Relaxed structures from a DFT study of interstitial H near the interface of HfO2/SiO2 on Si0.5Ge0.5(001) strained to Si

They can include metastable forms and reference structures, such as a clean host or a free molecule. Learned potentials proposed many of the starting structures, and made any amorphous part.

A periodic cell (Ge40H5Hf33O130Si82, net moment 1 μB), relaxed in r2SCAN:
290
Lattice="10.8885 0 0 0 10.8885 0 1.0953 -0.3708 38.3968" pbc="T T T"
O 2.833 2.735 0.017
O 8.293 8.116 0.066
Si 9.447 9.259 0.143
Si 4.021 3.847 0.163
Si 1.953 7.04 0.24
Si 4.02 9.425 0.243
Si 1.578 1.727 0.265
Si 7.196 6.954 0.345
Si 7.469 1.793 0.424
Si 9.101 3.602 0.443
Si 0.183 8.088 1.444
Si 2.809 0.078 1.503
Si 5.628 2.729 1.546
Ge 5.582 8.203 1.542
Si 8.454 0.027 1.574
Si 3.005 5.471 1.58
Ge 0.054 2.774 1.681
Si 8.285 5.394 1.685
Si 4.232 1.362 2.917
Si 9.739 6.771 2.945
Ge 1.518 9.496 2.893
Ge 1.531 4.177 2.985
Ge 4.293 6.819 3.039
Ge 6.994 9.584 2.951
Ge 9.728 1.299 3.115
Ge 6.908 4.069 3.071
Si 2.892 2.721 4.314
Si 8.359 8.149 4.304
Si 5.557 0.002 4.355
Si 8.334 2.712 4.428
Si 0.145 5.468 4.419
Si 2.896 8.201 4.367
Ge 5.608 5.458 4.506
Ge 0.229 10.815 4.46
Ge 6.954 1.333 5.773
Ge 1.588 1.385 5.814
Ge 4.167 4.06 5.811
Si 9.695 4.073 5.804
Ge 1.545 6.823 5.775
Ge 7.04 6.851 5.835
Si 4.246 9.528 5.789
Ge 9.647 9.479 5.802
Si 2.922 -0.005 7.207
Si 8.324 -0.003 7.188
Ge 5.594 2.71 7.203
Si 11.031 2.705 7.199
Si 8.366 5.426 7.211
Si 2.876 5.469 7.205
Ge 11.04 8.139 7.229
Si 5.587 8.169 7.203
Si 9.668 1.339 8.582
Ge 4.24 1.355 8.647
Ge 1.527 4.085 8.587
Ge 6.971 4.093 8.624
Si 4.247 6.781 8.595
Ge 1.533 9.538 8.62
Ge 6.994 9.51 8.6
Ge 9.669 6.778 8.667
Ge 5.643 -0.011 10.047
Si 10.968 -0.039 9.988
Si 8.329 2.686 9.988
Si 2.919 2.785 10.009
Si 5.567 5.43 10.024
Si 2.901 8.127 9.976
Ge 11.06 5.415 10.076
Si 8.323 8.162 10.057
Ge 1.518 1.352 11.254
Ge 9.617 4.05 11.44
Ge 6.949 6.769 11.438
Ge 4.259 9.453 11.395
Ge 7.01 1.37 11.486
Si 4.254 4.103 11.476
Ge 1.56 6.826 11.466
Si 9.658 9.499 11.464
Si 2.875 0.009 12.62
Ge 11.058 2.646 12.745
Si 8.3 -0.075 12.895
Si 5.592 2.717 12.863
Si 8.302 5.439 12.87
Si 2.935 5.492 12.885
Ge 5.598 8.127 12.932
Si 11.017 8.148 12.855
Si 4.202 1.247 14.076
Ge 1.514 4.087 14.133
Ge 1.585 9.575 14.08
Ge 9.726 1.253 14.217
Ge 6.935 4.071 14.317
Si 9.663 6.806 14.266
Ge 6.949 9.528 14.433
Ge 4.159 6.855 14.469
Si 2.654 2.428 15.332
Si 0.5 0.186 15.523
Si 8.655 2.885 15.482
Si 10.818 5.177 15.503
Si 5.008 10.447 15.52
Si 3.216 8.804 15.621
Si 5.845 5.716 15.669
Si 8.147 7.904 15.756
O 1.536 1.387 15.937
O 9.727 4.026 15.988
O 7.014 6.774 16.1
O 3.381 3.022 16.671
H 0.631 5.732 16.681
O 8.21 2.023 16.809
H 5.282 0.092 16.885
O 11.117 10.311 16.955
O 5.244 5.215 17.099
O 2.441 8.789 17.113
O 8.713 8.35 17.242
Si 1.129 9.346 17.915
Si 3.071 2.937 18.24
Si 8.132 2.536 18.336
O 7.117 3.799 18.278
O 9.517 6.027 18.26
H 8.69 5.559 18.416
O 11.072 8.129 18.404
O 1.55 3.508 18.525
Si 5.659 4.506 18.476
Si 9.529 7.638 18.471
O 2.986 1.421 18.792
O 9.682 2.871 18.789
O 4.353 3.641 18.941
O 7.405 1.477 19.291
O 1.583 10.173 19.25
Si 11.131 3.221 19.427
O 5.991 5.545 19.657
Si 2.142 0.642 19.911
O 8.887 7.948 19.945
O 0.674 1.654 20.199
O 6.786 10.01 20.284
O 9.306 0.332 20.529
Si 7.651 0.476 20.542
O 10.956 4.339 20.529
Si 6.499 5.178 21.164
O 2.861 0.539 21.3
O 7.958 4.519 21.334
Si 10.411 1.105 21.395
Si 9.227 8.058 21.536
Hf 6.075 8.79 21.665
O 5.406 4.158 21.814
O 6.512 6.666 21.827
O 10.449 8.965 21.852
O 7.34 1.067 21.99
O 3.349 5.727 22.013
O 4.212 8.207 22.135
O 10.017 2.442 22.24
Hf 9.845 4.528 22.155
O 9.386 6.597 22.287
O 1.621 7.678 22.446
O 7.939 8.612 22.445
O 2.959 3.124 22.472
O 11.09 0.297 22.584
Si 3.994 4.342 22.555
Si 3.089 7.172 22.678
O 5.464 10.27 22.886
Hf 3.247 1.094 23.251
Hf 0.77 9.223 23.422
O 11.396 4.816 23.46
O 2.639 9.934 23.617
Hf 7.681 6.666 23.669
O 5.129 1.974 23.797
Hf 6.711 0.807 23.876
O 1.569 1.82 24.034
O 6.561 5.046 24.149
O 3.952 4.57 24.211
O 8.95 4.879 24.221
Hf 10.473 1.552 24.315
O 8.469 2.002 24.34
O 5.954 7.64 24.319
O 3.427 7.215 24.351
Hf 4.488 9.209 24.438
Hf 1.952 3.771 24.555
O 11.534 7.813 24.949
O 10.672 10.592 25.019
Hf 10.525 6.004 25.087
O 8.826 7.463 25.109
O 6.24 10.148 25.23
O 3.763 0.383 25.292
Hf 7.551 3.609 25.328
Hf 5.116 5.96 25.308
O 11.023 3.104 25.597
O 1.467 5.492 25.81
O 6.632 1.684 25.86
Hf 4.548 2.289 25.878
O 2.716 3.04 26.34
O 5.656 4.06 26.265
Hf 2.22 7.345 26.333
O 3.762 8.824 26.338
O 6.754 6.326 26.634
O 3.837 6.073 26.834
O 8.618 9.81 26.829
O 9.855 6.009 26.946
Hf 6.809 -0.201 27.091
O 1.467 0.792 27.133
Hf 8.345 7.633 27.103
Hf 10.547 10.425 27.096
O 8.049 3.793 27.211
O 1.313 9.137 27.166
Hf 3.065 10.541 27.196
O 9.941 1.462 27.338
Hf 0.966 2.737 27.513
O 4.72 0.919 27.62
O 6.544 8.835 27.88
Hf 6.545 4.953 28.197
O 10.013 7.988 28.324
O 2.003 6.946 28.39
O 7.285 1.162 28.523
O 10.404 3.93 28.541
Hf 8.896 2.511 28.679
O 2.223 3.866 28.689
O 4.916 3.741 28.788
Hf 3.429 5.5 28.822
O 8.063 6.211 28.857
Hf 9.988 5.876 29.071
O 5.276 6.424 29.167
O 2.793 9.774 29.153
O 10.657 10.363 29.18
Hf 0.879 8.542 29.28
Hf 5.598 1.93 29.474
O 0.969 1.885 29.653
O 7.322 3.505 29.7
Hf 5.806 8.357 29.702
O 5.427 10.506 29.947
O 3.752 1.539 30.2
O 11.101 6.972 30.426
Hf 2.388 3.005 30.527
O 9.311 1.911 30.579
O 2.975 5.159 30.719
O 7.421 8.232 30.686
Hf 3.631 10.388 30.814
Hf 10.93 0.516 30.888
O 9.554 4.699 31.064
O 4.426 8.498 31.197
O 0.963 9.392 31.194
O 5.87 2.536 31.538
Hf 7.946 3.268 31.689
O 1.973 0.892 31.913
O 1.079 3.731 31.959
Si 10.597 4.537 32.278
Si 7.741 8.431 32.254
O 3.522 3.402 32.399
O 7.098 4.947 32.394
O 9.203 7.874 32.526
Hf 11.194 7.903 32.452
O 9.906 0.112 32.578
O 2.416 7.245 32.584
O 7.482 9.978 32.625
Si 4.861 2.626 32.822
Hf 2.539 5.216 32.772
O 7.833 1.734 32.933
O 11.256 5.848 32.941
O 3.237 9.864 33.007
O 6.531 7.614 33.07
Si 8.434 0.273 33.223
O 4.293 1.141 33.196
Si 2.778 0.502 33.295
O 4.751 5.972 33.259
Hf 4.082 7.982 33.268
O 9.797 3.604 33.378
Si 6.4 5.961 33.404
O 5.461 3.338 34.167
O 11.216 8.739 34.259
O 1.95 0.798 34.616
O 2.467 5.215 34.737
O 8.295 0.09 34.849
O 7.209 5.858 34.822
Si 10.008 3.45 35.035
O 3.448 7.634 35.135
O 11.53 2.893 35.393
O 8.808 2.53 35.576
O 9.671 4.93 35.578
O 9.281 7.478 35.576
Si 1.977 1.964 35.75
O 3.507 2.55 35.655
Si 5.133 2.808 35.69
Si 10.78 8.149 35.687
O 6.218 1.579 35.823
Si 8.513 6.066 35.779
Si 2.472 6.469 35.753
Si 7.831 1.258 35.861
O 11.854 6.997 36.052
O 5.459 3.789 36.96
O 10.827 9.215 36.951
O 1.882 1.252 37.208
O 2.888 5.886 37.22
O 7.901 5.96 37.284
O 8.155 0.784 37.365
H 5.727 9.605 37.402
H 10.677 3.651 37.51
O 3.991 7.941 38.225

A periodic cell (Ge40H5Hf33O130Si82, net moment 1 μB), relaxed in r2SCAN:
290
Lattice="10.8885 0 0 0 10.8885 0 1.0953 -0.3708 38.3968" pbc="T T T"
O 2.824 2.744 0
O 8.285 8.123 0.046
Si 9.441 9.263 0.141
Si 4.015 3.853 0.164
Si 1.947 7.043 0.243
Si 4.007 9.429 0.219
Si 1.575 1.733 0.269
Si 7.191 6.96 0.342
Si 7.464 1.799 0.426
Si 9.094 3.608 0.43
Si 0.178 8.097 1.436
Si 2.808 0.083 1.49
Si 5.624 2.74 1.54
Ge 5.573 8.217 1.519
Si 8.454 0.036 1.569
Si 3.005 5.482 1.577
Ge 0.048 2.789 1.67
Si 8.285 5.402 1.674
Si 4.226 1.373 2.904
Si 9.734 6.782 2.931
Ge 1.513 9.51 2.881
Ge 6.984 9.595 2.931
Ge 1.524 4.191 2.972
Ge 4.293 6.837 3.026
Ge 9.725 1.314 3.107
Ge 6.904 4.084 3.06
Si 5.555 0.018 4.336
Si 2.885 2.737 4.295
Si 8.35 8.162 4.277
Si 8.331 2.73 4.415
Si 0.142 5.485 4.403
Si 2.895 8.22 4.351
Ge 0.228 10.831 4.448
Ge 5.608 5.479 4.492
Ge 1.585 1.407 5.797
Ge 6.947 1.354 5.752
Ge 4.156 4.085 5.786
Si 9.693 4.095 5.786
Ge 1.54 6.844 5.752
Ge 7.039 6.875 5.817
Ge 9.633 9.494 5.772
Si 4.243 9.55 5.769
Si 2.922 0.02 7.185
Si 8.322 0.017 7.159
Ge 5.582 2.735 7.173
Si 11.03 2.73 7.179
Si 2.871 5.497 7.183
Si 8.367 5.452 7.19
Si 5.589 8.198 7.182
Ge 11.03 8.161 7.195
Si 9.664 1.359 8.549
Ge 4.237 1.384 8.626
Ge 1.527 4.112 8.564
Ge 6.965 4.115 8.585
Si 4.243 6.816 8.565
Ge 9.669 6.806 8.643
Ge 6.991 9.546 8.579
Ge 1.518 9.564 8.576
Si 8.312 2.698 9.942
Si 2.895 8.176 9.932
Ge 5.644 0.032 10.031
Si 10.971 -0.009 9.951
Si 2.917 2.813 9.989
Si 5.569 5.46 9.978
Si 8.332 8.207 10.025
Ge 11.055 5.437 10.051
Ge 1.511 1.381 11.23
Si 4.274 4.13 11.438
Ge 9.589 4.061 11.384
Ge 6.94 6.816 11.375
Ge 1.566 6.864 11.412
Ge 4.23 9.519 11.361
Si 9.661 9.554 11.436
Ge 7.01 1.408 11.487
Si 2.888 0.092 12.631
Ge 11.01 2.649 12.699
Si 2.946 5.516 12.814
Si 8.299 5.487 12.791
Si 11.034 8.197 12.793
Si 8.306 -0.035 12.897
Si 5.599 2.771 12.874
Ge 5.609 8.195 12.851
Ge 1.512 4.09 14.012
Ge 1.587 9.616 14.04
Si 4.213 1.328 14.134
Si 9.658 6.84 14.151
Ge 9.72 1.285 14.254
Ge 6.983 4.147 14.3
Ge 4.183 6.905 14.359
Ge 6.973 9.512 14.404
Si 10.862 5.248 15.342
Si 2.61 2.519 15.356
Si 0.518 0.194 15.528
Si 8.7 2.984 15.5
Si 3.25 8.814 15.525
Si 5.039 10.454 15.48
Si 5.831 5.792 15.607
Si 8.514 8.15 15.738
O 1.541 1.414 15.922
O 9.799 4.123 15.965
O 7.061 6.91 16.172
H 0.729 5.898 16.437
O 3.11 3.301 16.701
O 8.174 2.211 16.84
H 5.304 0.04 16.871
O 2.498 8.699 17.01
O 11.211 10.295 16.961
O 5.23 5.465 17.089
H 7.052 6.922 17.142
O 8.877 7.994 17.384
Si 1.304 9.383 17.893
Si 2.639 3.357 18.25
O 6.517 3.548 18.267
Si 7.9 2.705 18.353
O 1.116 3.95 18.381
O 10.099 5.885 18.375
Si 5.358 4.647 18.475
Si 9.843 7.471 18.579
O 11.262 8.243 18.57
O 9.278 3.442 18.833
O 2.74 1.882 18.881
O 3.862 4.211 18.933
Si 10.564 4.454 18.991
O 1.995 10.253 19.069
O 7.495 1.482 19.303
O 5.984 5.589 19.638
Si 2.125 0.77 19.866
O 9.061 7.708 20.009
O 0.633 1.316 20.24
O 6.739 10.05 20.33
Si 7.597 0.532 20.595
O 10.798 4.679 20.566
O 9.199 0.262 20.765
O 3.001 0.599 21.209
Si 6.44 5.191 21.151
Si 10.452 1.042 21.396
O 7.886 4.533 21.403
Si 9.252 7.985 21.596
Hf 6.054 8.8 21.673
O 5.332 4.157 21.769
O 6.442 6.661 21.854
O 10.413 8.961 21.941
O 7.142 1.194 21.988
O 3.302 5.758 21.998
Hf 9.771 4.459 22.171
O 4.197 8.228 22.204
O 10.073 2.413 22.252
O 9.385 6.574 22.445
O 7.912 8.565 22.422
O 2.901 3.143 22.506
Si 3.937 4.367 22.53
O 1.598 7.698 22.487
O 11.111 0.285 22.671
Si 3.063 7.188 22.703
O 5.436 10.282 22.919
Hf 3.202 1.037 23.125
O 11.341 4.81 23.485
Hf 0.748 9.237 23.469
O 2.641 9.956 23.622
Hf 7.632 6.635 23.687
Hf 6.63 0.847 23.879
O 4.955 1.96 23.922
O 1.643 1.812 24.075
O 3.887 4.603 24.186
O 6.515 5.006 24.152
Hf 10.485 1.538 24.298
O 8.456 1.978 24.35
O 8.906 4.858 24.297
O 3.396 7.212 24.379
O 5.926 7.619 24.374
Hf 1.895 3.826 24.514
Hf 4.483 9.199 24.472
O 11.512 7.826 24.998
Hf 10.477 6.031 25.072
O 8.781 7.453 25.132
O 10.682 10.596 25.067
O 6.271 10.145 25.23
Hf 7.548 3.603 25.35
Hf 5.085 5.924 25.319
O 3.767 0.333 25.396
O 11.046 3.071 25.594
O 1.427 5.478 25.804
O 6.627 1.668 25.888
Hf 4.589 2.196 26.063
O 2.765 3.009 26.237
O 5.633 4.01 26.263
Hf 2.202 7.315 26.348
O 3.761 8.771 26.371
O 6.746 6.268 26.652
O 3.805 6.022 26.841
O 9.839 5.992 26.946
O 8.647 9.766 26.861
Hf 6.863 -0.249 27.098
Hf 8.343 7.584 27.126
Hf 10.566 10.417 27.125
O 1.499 0.771 27.178
O 8.041 3.754 27.241
O 1.324 9.116 27.205
Hf 3.062 10.471 27.245
O 9.966 1.449 27.364
Hf 0.981 2.71 27.494
O 4.735 0.884 27.69
O 6.537 8.809 27.89
Hf 6.552 4.911 28.223
O 1.99 6.901 28.406
O 10.014 7.941 28.359
O 7.31 1.128 28.529
O 10.433 3.908 28.535
Hf 8.92 2.49 28.712
O 2.282 3.786 28.652
O 4.946 3.661 28.779
Hf 3.421 5.465 28.826
O 8.064 6.168 28.879
Hf 9.997 5.847 29.088
O 5.267 6.38 29.178
O 2.808 9.72 29.204
O 10.66 10.33 29.205
Hf 0.874 8.506 29.315
Hf 5.639 1.877 29.538
O 0.962 1.86 29.673
O 7.337 3.464 29.734
Hf 5.802 8.32 29.72
O 5.453 10.479 29.992
O 3.768 1.504 30.225
O 11.111 6.928 30.447
Hf 2.392 2.962 30.531
O 9.319 1.879 30.606
O 2.947 5.106 30.71
O 7.417 8.19 30.696
Hf 10.936 0.484 30.918
Hf 3.652 10.361 30.854
O 9.569 4.667 31.06
O 4.437 8.463 31.216
O 0.945 9.355 31.221
O 5.88 2.508 31.568
Hf 7.962 3.24 31.727
O 1.981 0.853 31.926
O 1.084 3.685 31.973
Si 10.605 4.499 32.279
Si 7.741 8.392 32.266
O 3.525 3.371 32.402
O 7.102 4.925 32.397
O 9.2 7.829 32.532
Hf 11.193 7.863 32.477
O 9.909 0.087 32.604
O 2.421 7.208 32.587
O 7.492 9.942 32.63
Si 4.86 2.597 32.843
Hf 2.541 5.179 32.787
O 7.829 1.695 32.947
O 11.262 5.806 32.952
O 3.243 9.832 33.023
O 6.526 7.583 33.081
Si 8.434 0.237 33.243
O 4.293 1.109 33.206
Si 2.779 0.47 33.316
O 4.749 5.936 33.263
Hf 4.083 7.945 33.288
O 9.779 3.575 33.369
Si 6.398 5.93 33.414
O 5.46 3.32 34.176
O 11.215 8.719 34.264
O 1.945 0.769 34.627
O 2.462 5.189 34.746
O 7.204 5.829 34.828
O 8.279 0.056 34.865
Si 9.997 3.424 35.035
O 3.44 7.603 35.142
O 11.522 2.87 35.376
O 3.499 2.534 35.644
O 8.795 2.504 35.564
O 9.664 4.908 35.564
O 9.276 7.459 35.566
Si 5.126 2.793 35.703
Si 10.773 8.132 35.694
O 6.205 1.559 35.828
Si 1.97 1.947 35.754
Si 8.511 6.046 35.783
Si 2.461 6.441 35.766
Si 7.817 1.235 35.871
O 11.842 6.971 36.047
O 10.828 9.207 36.942
O 5.455 3.788 36.955
O 1.873 1.246 37.21
O 2.876 5.868 37.23
O 7.902 5.947 37.284
O 8.147 0.774 37.372
H 5.705 9.607 37.371
H 10.664 3.649 37.492
O 3.977 7.942 38.199

A periodic cell (Ge40H5Hf33O130Si82, charge +1), relaxed in r2SCAN:
290
Lattice="10.8885 0 0 0 10.8885 0 1.0953 -0.3708 38.3968" pbc="T T T"
O 2.857 2.737 0.029
O 8.32 8.116 0.078
Si 9.471 9.262 0.149
Si 4.044 3.851 0.17
Si 1.979 7.041 0.246
Si 4.047 9.426 0.234
Si 1.602 1.73 0.274
Si 7.495 1.797 0.429
Si 9.129 3.606 0.442
Si 7.221 6.955 0.353
Si 0.212 8.094 1.444
Si 2.841 0.081 1.499
Si 5.656 2.736 1.547
Ge 5.61 8.212 1.539
Si 8.486 0.033 1.577
Si 3.035 5.476 1.585
Ge 0.08 2.783 1.685
Si 8.317 5.397 1.687
Si 4.264 1.367 2.913
Si 9.772 6.776 2.941
Ge 1.552 9.501 2.887
Ge 7.025 9.588 2.948
Ge 1.561 4.183 2.984
Ge 4.326 6.827 3.035
Ge 9.76 1.304 3.116
Ge 6.939 4.073 3.068
Si 5.592 0.009 4.347
Si 2.925 2.729 4.307
Si 8.394 8.155 4.297
Si 8.367 2.721 4.421
Si 0.179 5.476 4.413
Si 2.932 8.21 4.359
Ge 5.644 5.467 4.497
Ge 0.267 10.822 4.453
Ge 6.989 1.342 5.76
Ge 1.625 1.391 5.805
Ge 4.198 4.075 5.802
Si 9.732 4.081 5.793
Ge 1.58 6.832 5.761
Ge 7.079 6.854 5.824
Si 4.282 9.535 5.777
Ge 9.687 9.487 5.792
Si 2.961 0.001 7.194
Si 8.366 0.011 7.17
Ge 5.626 2.72 7.182
Si 11.068 2.713 7.184
Si 8.408 5.433 7.199
Si 2.911 5.489 7.195
Ge 11.085 8.149 7.216
Si 5.627 8.174 7.183
Si 9.715 1.345 8.569
Ge 4.278 1.366 8.629
Ge 1.564 4.095 8.566
Ge 7.011 4.092 8.598
Si 4.285 6.803 8.583
Ge 1.579 9.544 8.609
Ge 7.038 9.518 8.568
Ge 9.712 6.79 8.65
Ge 5.683 -0.013 10.012
Si 11.018 -0.03 9.973
Si 8.357 2.68 9.967
Si 2.949 2.792 9.985
Si 5.61 5.436 9.985
Si 2.96 8.16 9.979
Si 8.377 8.194 10.026
Ge 11.103 5.428 10.058
Ge 1.561 1.361 11.244
Ge 9.648 4.041 11.406
Si 4.307 4.103 11.429
Ge 1.614 6.838 11.434
Ge 6.973 6.813 11.368
Ge 4.307 9.511 11.413
Ge 7.071 1.325 11.468
Si 9.707 9.522 11.454
Si 2.94 0.082 12.658
Ge 11.066 2.626 12.721
Si 5.598 2.653 12.802
Si 2.981 5.473 12.827
Si 8.356 5.523 12.78
Si 11.086 8.176 12.813
Si 8.358 -0.084 12.935
Ge 5.692 8.176 12.905
Ge 1.568 4.051 14.041
Ge 7.177 3.895 14.068
Ge 1.638 9.602 14.05
Si 4.261 1.292 14.188
Si 9.738 6.812 14.191
Ge 9.797 1.234 14.266
Ge 4.18 6.917 14.346
Ge 7.041 9.492 14.499
H 6.081 4.521 15.271
Si 2.667 2.51 15.409
Si 10.927 5.201 15.38
Si 0.588 0.172 15.544
Si 8.786 2.901 15.538
Si 3.265 8.806 15.563
Si 5.078 10.424 15.551
Si 5.685 5.954 15.833
Si 8.278 7.8 15.777
O 1.602 1.387 15.943
O 9.838 4.083 15.968
O 7.118 6.655 16.029
H 0.787 5.853 16.473
O 3.112 3.319 16.748
H 5.325 0.022 16.938
O 8.133 2.215 16.852
O 11.223 10.266 16.948
O 2.504 8.682 17.032
O 5.018 5.662 17.258
O 8.927 8.045 17.262
Si 1.302 9.365 17.919
O 6.467 3.677 18.119
Si 7.817 2.787 18.348
Si 2.6 3.357 18.298
O 10.054 5.9 18.313
O 1.072 3.955 18.381
Si 5.289 4.707 18.547
Si 9.802 7.485 18.535
O 11.238 8.228 18.553
O 9.215 3.49 18.81
O 2.685 1.866 18.882
O 3.82 4.187 19.008
Si 10.515 4.486 18.985
O 1.977 10.245 19.086
O 7.345 1.619 19.333
O 5.954 5.575 19.718
Si 2.09 0.764 19.898
O 9.009 7.741 19.948
O 0.596 1.302 20.252
O 6.67 10.13 20.322
O 10.75 4.735 20.547
Si 7.516 0.618 20.596
O 9.125 0.358 20.705
O 2.969 0.612 21.232
Si 6.425 5.204 21.227
Si 10.387 1.075 21.396
O 7.871 4.542 21.44
Si 9.231 8.019 21.546
Hf 6.032 8.85 21.671
O 5.325 4.16 21.833
O 6.43 6.695 21.883
O 10.427 8.969 21.85
O 7.097 1.253 22.007
O 3.305 5.78 22.007
O 10.055 2.458 22.245
Hf 9.762 4.5 22.19
O 4.183 8.258 22.2
O 9.353 6.616 22.409
O 7.907 8.621 22.38
O 2.881 3.168 22.532
O 1.588 7.714 22.48
Si 3.92 4.389 22.565
O 10.991 0.289 22.68
Si 3.055 7.212 22.706
O 5.415 10.317 22.928
Hf 3.186 1.059 23.157
Hf 0.715 9.249 23.444
O 11.334 4.851 23.488
O 2.598 9.978 23.622
Hf 7.628 6.687 23.695
Hf 6.609 0.884 23.901
O 4.936 1.996 23.947
O 1.601 1.823 24.061
O 3.863 4.636 24.213
O 6.511 5.054 24.159
Hf 10.453 1.551 24.315
O 8.9 4.901 24.292
O 8.434 2.014 24.351
O 3.388 7.243 24.38
O 5.919 7.663 24.386
Hf 1.871 3.843 24.524
Hf 4.464 9.227 24.478
O 11.503 7.848 24.986
Hf 10.469 6.057 25.09
O 8.781 7.492 25.14
O 10.666 10.612 25.077
O 6.247 10.179 25.242
Hf 5.078 5.96 25.328
O 3.741 0.36 25.388
Hf 7.535 3.641 25.357
O 11.029 3.099 25.599
O 1.418 5.502 25.815
O 6.616 1.701 25.902
Hf 4.579 2.229 26.082
O 2.745 3.022 26.238
O 5.621 4.042 26.262
Hf 2.19 7.341 26.351
O 3.749 8.797 26.374
O 6.742 6.291 26.66
O 3.796 6.054 26.848
O 8.63 9.792 26.872
O 9.826 6.015 26.959
Hf 6.841 -0.231 27.114
Hf 8.332 7.612 27.138
Hf 10.55 10.437 27.132
O 1.482 0.793 27.186
O 8.031 3.778 27.246
O 1.309 9.134 27.207
Hf 3.045 10.494 27.248
O 9.953 1.472 27.366
Hf 0.967 2.732 27.503
O 4.725 0.894 27.691
O 6.529 8.821 27.899
Hf 6.543 4.932 28.233
O 1.976 6.921 28.41
O 10.002 7.964 28.37
O 7.3 1.147 28.538
O 10.421 3.929 28.545
Hf 8.908 2.51 28.718
O 2.276 3.805 28.656
O 4.941 3.666 28.771
Hf 3.406 5.489 28.829
O 8.053 6.19 28.892
Hf 9.985 5.869 29.099
O 5.256 6.393 29.186
O 2.797 9.738 29.204
O 10.653 10.352 29.214
Hf 0.864 8.528 29.32
Hf 5.633 1.895 29.547
O 0.958 1.882 29.682
O 7.33 3.486 29.743
Hf 5.8 8.332 29.731
O 5.444 10.488 29.992
O 3.764 1.517 30.234
Hf 2.392 2.98 30.536
O 11.103 6.95 30.457
O 9.311 1.897 30.612
O 2.946 5.123 30.716
O 7.415 8.206 30.709
Hf 10.933 0.505 30.924
Hf 3.642 10.372 30.855
O 9.567 4.682 31.076
O 4.432 8.476 31.223
O 0.949 9.374 31.228
O 5.883 2.519 31.577
Hf 7.961 3.256 31.734
O 1.98 0.87 31.937
O 1.088 3.703 31.983
Si 10.608 4.515 32.291
Si 7.741 8.413 32.278
O 3.531 3.39 32.409
O 7.107 4.939 32.415
O 9.202 7.854 32.549
Hf 11.194 7.879 32.48
O 9.911 0.103 32.612
O 2.423 7.224 32.598
O 7.489 9.963 32.64
Hf 2.544 5.196 32.791
Si 4.862 2.612 32.852
O 7.835 1.716 32.967
O 11.264 5.824 32.962
O 3.246 9.848 33.031
O 6.529 7.601 33.096
O 4.294 1.129 33.225
Si 8.436 0.255 33.251
Si 2.781 0.485 33.323
O 4.754 5.952 33.277
Hf 4.087 7.962 33.293
O 9.793 3.587 33.386
Si 6.403 5.948 33.427
O 5.467 3.33 34.188
O 11.229 8.724 34.278
O 1.954 0.782 34.642
O 2.466 5.198 34.755
O 7.212 5.846 34.844
O 8.291 0.067 34.875
Si 10.011 3.435 35.046
O 3.448 7.617 35.155
O 11.534 2.882 35.402
O 8.814 2.514 35.59
O 9.675 4.917 35.585
O 9.289 7.469 35.592
O 3.513 2.545 35.672
Si 5.139 2.801 35.71
Si 10.789 8.137 35.705
O 6.221 1.571 35.848
Si 1.983 1.958 35.766
Si 8.522 6.055 35.792
Si 2.473 6.451 35.771
Si 7.833 1.244 35.879
O 11.856 6.98 36.077
O 5.473 3.793 36.968
O 10.845 9.214 36.958
O 1.892 1.253 37.227
O 2.9 5.873 37.236
O 7.919 5.952 37.301
O 8.165 0.776 37.383
H 5.753 9.603 37.392
H 10.711 3.66 37.513
O 4.019 7.937 38.224
